Relaxed surfaces of Ta2MoTi (F-43m)

Miller indices refer to the conventional cell with roughly a = 6.5 Å. A slab's termination, or an adsorbate's site, needn't be the most stable one. Unless it was free, the lattice is the bulk crystal's, which may come from another functional.

A (110) slab (4 Mo, 8 Ta and 4 Ti atoms), relaxed in r2SCAN:
16
Lattice="4.5774 0 0 0 6.4735 0 0 0 21.7662" pbc="T T F"
Ta 0 0.004 7.442
Ti 2.289 4.876 7.519
Ta 2.289 1.581 7.584
Mo 0 3.208 7.692
Mo 2.289 0.019 9.728
Ta 2.289 3.236 9.697
Ti 0 1.602 9.754
Ta 0 4.894 9.754
Ta 2.289 1.657 12.012
Mo 0 3.256 12.038
Ti 2.289 4.839 12.012
Ta 0 6.473 12.069
Mo 2.289 6.445 14.074
Ti 0 1.639 14.247
Ta 0 4.818 14.183
Ta 2.289 3.24 14.324

A (110) slab with O added as an adsorbate (8 Mo, 1 O, 16 Ta and 8 Ti atoms), relaxed in r2SCAN with the first 16 atoms held:
33
Lattice="4.5774 6.4735 0 -4.5774 6.4735 0 0 0 21.7662" pbc="T T F"
Ta 0 0.004 6.192
Ta 0 6.477 6.192
Ti -2.289 4.876 6.269
Ti 2.289 4.876 6.269
Ta -2.289 8.055 6.334
Ta 2.289 8.055 6.334
Mo 0 3.208 6.442
Mo 0 9.681 6.442
Ta -2.289 3.236 8.447
Ta 2.289 3.236 8.447
Ti 0 1.602 8.504
Ta 0 4.894 8.504
Mo -2.289 6.493 8.478
Mo 2.289 6.493 8.478
Ti 0 8.076 8.504
Ta 0 11.367 8.504
Ti -2.297 4.869 10.739
Ta -0.012 0.024 10.82
Mo -0.01 3.248 10.804
Ti 2.279 4.845 10.764
Ta -0.007 6.476 10.817
Ta -2.301 8.114 10.758
Ta 2.276 8.129 10.783
Mo 0.007 9.746 10.788
Ta -0.059 4.828 12.912
Mo 2.222 6.364 12.87
Mo -2.359 6.53 12.941
Ta -0.009 11.355 12.914
Ti 0.081 8.131 12.975
Ta 2.228 3.167 13.111
Ta -2.362 3.342 13.066
Ti -0.23 1.618 13.152
O -3.103 8.109 14.09

A (110) slab with O added as an adsorbate (8 Mo, 1 O, 16 Ta and 8 Ti atoms), relaxed in r2SCAN with the first 16 atoms held:
33
Lattice="4.5774 6.4735 0 -4.5774 6.4735 0 0 0 21.7662" pbc="T T F"
Ta 0 0.004 6.192
Ta 0 6.477 6.192
Ti -2.289 4.876 6.269
Ti 2.289 4.876 6.269
Ta -2.289 8.055 6.334
Ta 2.289 8.055 6.334
Mo 0 3.208 6.442
Mo 0 9.681 6.442
Ta -2.289 3.236 8.447
Ta 2.289 3.236 8.447
Ti 0 1.602 8.504
Ta 0 4.894 8.504
Mo -2.289 6.493 8.478
Mo 2.289 6.493 8.478
Ti 0 8.076 8.504
Ta 0 11.367 8.504
Ta 0.011 0.025 10.799
Mo 0.001 3.253 10.79
Ti 2.299 4.828 10.771
Ti -2.283 4.866 10.77
Ta 0.005 6.46 10.802
Ta -2.27 8.144 10.796
Ta 2.287 8.115 10.76
Mo 0.009 9.74 10.827
Mo 2.3 6.366 12.812
Mo -2.247 6.484 12.859
Ta 0.09 11.44 12.95
Ta -0.023 4.741 12.997
Ti 0.081 7.959 13.009
Ta 2.193 9.708 13.013
Ti 0.015 1.709 13.084
Ta -2.078 9.737 13.178
O 0.758 3.171 14.128
